Relaxed surfaces of Ca2HfO4 (P-62m)

Miller indices refer to the conventional cell with roughly a = 9.7 Å, c = 3.3 Å. A slab's termination, or an adsorbate's site, needn't be the most stable one. Unless it was free, the lattice is the bulk crystal's, which may come from another functional.

A (10-10) slab (12 Ca, 6 Hf and 24 O atoms), relaxed in r2SCAN:
42
Lattice="3.2475 0 0 0 9.7639 0 0 0 31.237" pbc="T T F"
O 1.624 7.463 7.69
O 0 4.654 8.264
Hf 0 6.632 8.598
Ca 1.624 3.263 8.658
Ca 1.624 9.567 8.902
O 0 1.546 9.133
O 0 8.302 9.863
O 1.624 6.034 10.077
O 1.624 3.132 11.127
Ca 0 4.908 11.233
O 1.624 0.41 11.33
Hf 0 1.616 11.289
Ca 1.624 7.888 11.512
O 1.624 5.666 12.955
O 0 8.211 13.194
O 0 1.815 13.304
Ca 1.624 3.372 14.028
Ca 1.624 0.028 14.216
Hf 0 6.454 14.275
O 0 4.609 15.201
O 1.624 6.965 15.381
O 1.624 2.083 15.856
O 0 9.491 16.036
Hf 0 1.572 16.962
Ca 1.624 4.91 17.021
Ca 1.624 8.254 17.209
O 0 6.697 17.933
O 0 3.329 18.043
O 1.624 0.784 18.282
Ca 1.624 3.006 19.725
O 1.624 5.292 19.907
Hf 0 6.498 19.948
Ca 0 0.027 20.004
O 1.624 8.014 20.11
O 1.624 1.152 21.16
O 0 3.42 21.374
O 0 6.428 22.104
Ca 1.624 4.685 22.335
Hf 0 1.75 22.639
Ca 1.624 8.145 22.579
O 0 9.536 22.973
O 1.624 2.581 23.547

A (10-10) slab (18 Ca, 9 Hf and 36 O atoms), relaxed in r2SCAN with the first 25 atoms held:
63
Lattice="3.2475 0 0 0 9.7639 0 0 0 39.6928" pbc="T T F"
O 0 4.672 15.136
O 1.624 7.122 15.271
O 1.624 2.24 15.966
O 0 9.554 16.101
Hf 0 1.641 17.004
Ca 1.624 4.882 17.028
Ca 1.624 8.235 17.198
O 0 6.625 17.792
O 0 3.349 18.155
O 1.624 0.865 18.349
Ca 0 0 19.846
Ca 1.624 3.058 19.846
O 1.624 5.283 19.846
Hf 0 6.482 19.846
O 1.624 8.035 19.846
O 1.624 0.865 21.344
O 0 3.349 21.538
O 0 6.625 21.901
Ca 1.624 8.235 22.495
Hf 0 1.641 22.689
Ca 1.624 4.882 22.665
O 0 9.554 23.592
O 1.624 2.24 23.727
O 1.624 7.122 24.422
O 0 4.672 24.557
O 1.624 7.503 7.661
O 0 4.689 8.224
Hf 0 6.666 8.563
Ca 1.624 3.312 8.661
Ca 1.624 9.613 8.89
O 0 1.595 9.146
O 0 8.337 9.833
O 1.624 6.059 10.039
O 1.624 3.168 11.157
Ca 0 4.953 11.219
O 1.624 0.446 11.316
Hf 0 1.647 11.302
Ca 1.624 7.923 11.476
O 1.624 5.728 12.906
O 0 8.279 13.147
O 0 1.82 13.332
Ca 1.624 3.401 14.018
Ca 1.624 0.004 14.217
Hf 0 6.513 14.229
Ca 1.624 0.004 25.476
Hf 0 6.513 25.464
Ca 1.624 3.401 25.675
O 0 1.82 26.361
O 0 8.279 26.546
O 1.624 5.728 26.786
Ca 1.624 7.923 28.216
O 1.624 0.446 28.377
Hf 0 1.647 28.391
O 1.624 3.168 28.536
Ca 0 4.953 28.474
O 1.624 6.059 29.654
O 0 8.337 29.86
O 0 1.595 30.547
Ca 1.624 9.613 30.803
Ca 1.624 3.312 31.031
Hf 0 6.666 31.13
O 0 4.689 31.469
O 1.624 7.503 32.032
